Relaxed structures from a DFT study of BH adsorbed on Rh(111)

They can include metastable forms and reference structures, such as a clean host or a free molecule. Learned potentials proposed many of the starting structures, and made any amorphous part.

A slab (BHRh64), relaxed in rev-vdW-DF2 with the first 32 atoms held:
66
Lattice="10.7803 0 0 -5.3901 9.336 0 0 0 22.5" pbc="T T F"
Rh 0 1.556 6
Rh 2.695 1.556 6
Rh 5.39 1.556 6
Rh 8.085 1.556 6
Rh -1.347 3.89 6
Rh 1.347 3.89 6
Rh 4.043 3.89 6
Rh 6.738 3.89 6
Rh -2.695 6.224 6
Rh 0 6.224 6
Rh 2.695 6.224 6
Rh 5.39 6.224 6
Rh -4.043 8.558 6
Rh -1.348 8.558 6
Rh 1.348 8.558 6
Rh 4.043 8.558 6
Rh 1.347 0.778 8.2
Rh 4.043 0.778 8.2
Rh 6.738 0.778 8.2
Rh 9.433 0.778 8.2
Rh 0 3.112 8.2
Rh 2.695 3.112 8.2
Rh 5.39 3.112 8.2
Rh 8.085 3.112 8.2
Rh -1.347 5.446 8.2
Rh 1.347 5.446 8.2
Rh 4.043 5.446 8.2
Rh 6.738 5.446 8.2
Rh -2.695 7.78 8.2
Rh 0 7.78 8.2
Rh 2.695 7.78 8.2
Rh 5.39 7.78 8.2
Rh 8.079 0.002 10.366
Rh 10.777 0.002 10.367
Rh 1.342 2.337 10.368
Rh 4.038 2.335 10.366
Rh 6.732 2.338 10.366
Rh 9.428 2.339 10.366
Rh -2.689 4.672 10.367
Rh -0.013 4.672 10.362
Rh 2.688 4.672 10.366
Rh 5.387 4.672 10.366
Rh -4.042 7.012 10.362
Rh -1.354 7.005 10.373
Rh 1.337 7.011 10.361
Rh 4.038 7.005 10.368
Rh -2.703 9.33 10.362
Rh -0.001 9.329 10.367
Rh -0.007 1.564 12.532
Rh 2.691 1.56 12.534
Rh 5.382 1.562 12.535
Rh 8.078 1.56 12.53
Rh -1.354 3.873 12.534
Rh 1.339 3.892 12.536
Rh 4.035 3.894 12.529
Rh 6.729 3.895 12.535
Rh 2.689 6.231 12.536
Rh 5.385 6.226 12.534
Rh -4.073 8.576 12.531
Rh 1.359 8.573 12.533
Rh 4.033 8.56 12.532
Rh -2.749 6.205 12.591
Rh 0.046 6.198 12.589
Rh -1.358 8.615 12.59
B -1.345 7.002 13.888
H -1.349 7.007 15.096

A slab (BHRh64), relaxed in rev-vdW-DF2 with the first 32 atoms held:
66
Lattice="10.7803 0 0 -5.3901 9.336 0 0 0 22.5" pbc="T T F"
Rh 0 1.556 6
Rh 2.695 1.556 6
Rh 5.39 1.556 6
Rh 8.085 1.556 6
Rh -1.347 3.89 6
Rh 1.347 3.89 6
Rh 4.043 3.89 6
Rh 6.738 3.89 6
Rh -2.695 6.224 6
Rh 0 6.224 6
Rh 2.695 6.224 6
Rh 5.39 6.224 6
Rh -4.043 8.558 6
Rh -1.348 8.558 6
Rh 1.348 8.558 6
Rh 4.043 8.558 6
Rh 1.347 0.778 8.2
Rh 4.043 0.778 8.2
Rh 6.738 0.778 8.2
Rh 9.433 0.778 8.2
Rh 0 3.112 8.2
Rh 2.695 3.112 8.2
Rh 5.39 3.112 8.2
Rh 8.085 3.112 8.2
Rh -1.347 5.446 8.2
Rh 1.347 5.446 8.2
Rh 4.043 5.446 8.2
Rh 6.738 5.446 8.2
Rh -2.695 7.78 8.2
Rh 0 7.78 8.2
Rh 2.695 7.78 8.2
Rh 5.39 7.78 8.2
Rh 4.037 2.325 10.344
Rh -4.038 7.011 10.344
Rh 1.331 7.012 10.342
Rh 2.692 0.002 10.369
Rh 5.384 0.002 10.37
Rh 1.346 2.34 10.368
Rh 6.728 2.34 10.367
Rh 9.426 2.338 10.361
Rh 0 4.672 10.367
Rh 2.697 4.675 10.381
Rh 5.379 4.675 10.378
Rh 8.075 4.674 10.367
Rh -1.353 7.006 10.37
Rh 4.037 6.997 10.381
Rh 2.692 9.334 10.367
Rh 5.384 9.334 10.368
Rh -0.004 1.558 12.529
Rh 2.692 1.569 12.528
Rh 5.377 1.571 12.529
Rh 8.077 1.559 12.528
Rh -1.355 3.896 12.528
Rh 1.317 3.884 12.541
Rh 6.752 3.882 12.542
Rh -2.715 6.228 12.529
Rh 0.003 6.227 12.528
Rh -4.055 8.554 12.528
Rh -1.354 8.562 12.536
Rh 1.347 8.554 12.528
Rh 4.033 8.588 12.541
Rh 4.04 3.885 12.611
Rh 2.673 6.237 12.618
Rh 5.393 6.229 12.61
B 4.027 5.455 13.98
H 4.031 5.453 15.185
